Relaxed structures: I4/mmm WSi2(101) on Pna21 ZnGeN2(100)

5 cells of WSi2(101) on 2 of ZnGeN2(100), with [1-3-1] along [010]; the film is strained by +3.0% and −4.3% in the plane and +0.3% along its normal. The learned potential PET-MAD placed the film on the substrate, for up to three pairs of terminations. DFT then relaxed up to 6 Å on each side of the interface, with the rest of the substrate held and the rest of the film rigid, and the same atoms of each slab alone.

The interface (28 Ge, 56 N, 40 Si, 20 W and 28 Zn atoms), relaxed in r2SCAN+rVV10:
172
Lattice="0 6.4198 0 -10.3639 0 0 0 0 43.2" pbc="T T F"
N -9.808 5.563 6.707
N -4.626 5.563 6.707
N -9.627 2.501 6.963
N -4.445 2.501 6.963
Zn -7.953 5.635 6.997
Zn -2.772 5.635 6.997
Ge -7.895 2.46 7.2
Ge -2.713 2.46 7.2
Zn -10.361 0.76 7.602
Zn -5.179 0.76 7.602
N -7.012 3.975 7.551
N -1.83 3.975 7.551
Ge -10.319 4.108 7.586
Ge -5.137 4.108 7.586
N -7.189 0.903 7.799
N -2.007 0.903 7.799
N -9.819 4.095 9.442
N -4.637 4.095 9.442
N -9.63 0.711 9.633
N -4.448 0.711 9.633
Ge -7.783 0.788 9.617
Ge -2.601 0.788 9.617
Zn -7.794 4.026 9.584
Zn -2.612 4.026 9.584
N -7.029 5.7 10.345
N -1.847 5.7 10.345
Zn -10.355 2.415 10.422
Zn -5.173 2.415 10.422
Ge -10.341 5.604 10.389
Ge -5.159 5.604 10.389
N -7.209 2.316 10.507
N -2.027 2.316 10.507
N -9.803 5.519 12.172
N -4.621 5.519 12.172
Zn -7.769 5.623 12.25
Zn -2.587 5.623 12.25
Ge -7.773 2.406 12.284
Ge -2.591 2.406 12.284
N -9.633 2.501 12.343
N -4.451 2.501 12.343
N -7.042 3.919 13.063
N -1.86 3.919 13.063
Ge -5.182 4.014 13.121
Ge 0 4.014 13.121
Zn -10.36 0.797 13.155
Zn -5.178 0.797 13.155
N -7.212 0.901 13.233
N -2.03 0.901 13.233
N -9.803 4.111 14.892
N -4.621 4.111 14.892
Ge -7.773 0.804 15.004
Ge -2.591 0.804 15.004
Zn -7.769 4.007 14.969
Zn -2.587 4.007 14.969
N -9.633 0.709 15.062
N -4.451 0.709 15.062
Ge -5.182 5.616 15.84
Ge 0 5.616 15.84
N -7.042 5.711 15.782
N -1.86 5.711 15.782
Zn -10.36 2.413 15.875
Zn -5.178 2.413 15.875
N -7.212 2.309 15.953
N -2.03 2.309 15.953
N -9.803 5.519 17.611
N -4.621 5.519 17.611
Ge -7.773 2.406 17.724
Ge -2.591 2.406 17.724
Zn -7.769 5.623 17.689
Zn -2.587 5.623 17.689
N -9.633 2.501 17.782
N -4.451 2.501 17.782
N -7.042 3.919 18.502
N -1.86 3.919 18.502
Zn -10.36 0.797 18.595
Zn -5.178 0.797 18.595
Ge -5.182 4.014 18.56
Ge 0 4.014 18.56
N -7.212 0.901 18.672
N -2.03 0.901 18.672
N -9.81 4.104 20.325
N -4.615 4.141 20.326
Ge -7.776 0.804 20.427
Zn -2.594 4.004 20.426
Zn -7.777 4.064 20.366
N -9.636 0.678 20.502
N -4.457 0.722 20.496
Ge -2.601 0.785 20.455
N -7.041 5.73 21.234
N -7.188 2.361 21.27
Zn -0.038 2.398 21.251
Zn -5.149 2.452 21.315
Ge -5.174 5.633 21.305
Ge -0.011 5.59 21.295
N -1.871 5.697 21.285
N -2.048 2.289 21.416
Ge -7.774 2.465 22.986
N -9.638 2.453 23.09
N -9.803 5.457 23.074
N -4.618 5.617 23.075
Ge -2.621 2.305 23.196
N -4.449 2.592 23.199
Zn -7.763 5.653 23.151
Zn -2.574 5.607 23.263
N -6.976 3.932 23.913
Zn -0.064 0.786 23.988
Zn -5.29 0.942 24.048
N -7.316 0.999 23.957
N -1.808 3.786 24.064
Ge -10.235 3.896 24.077
N -2.057 0.867 24.24
Ge -4.936 4.128 24.216
Si -7.846 1.343 25.612
Si -7.282 3.719 25.655
Si -1.825 3.285 25.82
Si -3.999 0.449 26
Si -9.905 5.794 26.002
W -1.535 0.79 26.591
W -9.786 3.343 26.68
W -3.848 4.544 26.754
W -5.754 1.956 26.94
W -7.726 5.752 27.027
Si -3.382 2.206 27.66
Si -1.318 4.819 27.663
Si -9.545 0.98 27.788
Si -5.4 6.083 27.912
Si -7.45 3.428 28.041
Si -1.006 2.382 28.645
Si -3.035 6.258 28.698
Si -7.206 1.076 28.832
Si -5.125 3.658 28.759
Si -9.327 4.917 28.763
W -0.711 0.01 29.741
W -2.757 3.866 29.706
W -4.824 1.289 29.792
W -9.023 2.552 29.788
W -6.917 5.125 29.853
Si -2.473 1.498 30.741
Si -8.725 0.181 30.785
Si -6.628 2.745 30.799
Si -0.431 4.053 30.756
Si -4.535 5.33 30.764
Si -6.34 0.376 31.75
Si -0.121 1.66 31.75
Si -4.267 2.944 31.75
Si -8.413 4.228 31.75
Si -2.194 5.512 31.75
W -3.979 0.569 32.712
W -8.124 1.853 32.712
W -1.906 3.137 32.712
W -6.051 4.421 32.712
W -10.197 5.705 32.712
Si -1.621 0.765 33.755
Si -5.766 2.049 33.755
Si -9.912 3.333 33.755
Si -3.694 4.617 33.755
Si -7.839 5.901 33.755
Si -9.628 0.955 34.734
Si -3.41 2.239 34.734
Si -7.556 3.523 34.734
Si -1.337 4.806 34.734
Si -5.483 6.09 34.734
W -7.277 1.156 35.645
W -1.059 2.44 35.645
W -5.204 3.724 35.645
W -9.35 5.008 35.645
W -3.131 6.292 35.645
Si -0.791 0.089 36.574
Si -4.937 1.373 36.574
Si -9.082 2.657 36.574
Si -2.864 3.941 36.574
Si -7.009 5.225 36.574

The strained slab of I4/mmm WSi2(101) alone (40 Si and 20 W atoms), relaxed in r2SCAN+rVV10:
60
Lattice="0 6.4198 0 -10.3639 0 0 0 0 24" pbc="T T F"
Si -4.122 0.382 6.671
Si -8.267 1.666 6.67
Si -2.049 2.95 6.67
Si -6.195 4.234 6.67
Si -10.34 5.518 6.67
W -1.789 0.606 7.638
W -5.935 1.89 7.638
W -10.08 3.174 7.638
W -3.862 4.458 7.638
W -8.007 5.742 7.638
Si -9.814 0.816 8.516
Si -3.596 2.1 8.516
Si -7.741 3.384 8.516
Si -1.523 4.668 8.516
Si -5.669 5.952 8.516
Si -7.459 1.009 9.496
Si -1.24 2.293 9.496
Si -5.386 3.577 9.496
Si -9.532 4.861 9.496
Si -3.313 6.145 9.496
W -5.097 1.201 10.543
W -9.243 2.485 10.543
W -3.024 3.769 10.543
W -7.17 5.053 10.543
W -0.952 6.337 10.543
Si -8.956 0.114 11.508
Si -2.737 1.398 11.508
Si -6.883 2.682 11.508
Si -0.665 3.966 11.508
Si -4.81 5.25 11.508
Si -6.591 0.295 12.496
Si -0.373 1.579 12.496
Si -4.518 2.863 12.496
Si -8.664 4.147 12.496
Si -2.445 5.431 12.496
W -4.23 0.488 13.459
W -8.375 1.772 13.459
W -2.157 3.056 13.459
W -6.303 4.34 13.459
W -0.084 5.624 13.459
Si -1.872 0.683 14.502
Si -6.017 1.968 14.502
Si -10.163 3.251 14.502
Si -3.945 4.535 14.502
Si -8.09 5.819 14.502
Si -9.88 0.873 15.481
Si -3.661 2.157 15.481
Si -7.807 3.441 15.481
Si -1.588 4.725 15.481
Si -5.734 6.009 15.481
W -7.528 1.074 16.392
W -1.31 2.358 16.392
W -5.455 3.642 16.392
W -9.601 4.926 16.392
W -3.383 6.21 16.392
Si -1.042 0.007 17.32
Si -5.188 1.291 17.32
Si -9.333 2.575 17.32
Si -3.115 3.859 17.32
Si -7.26 5.143 17.32
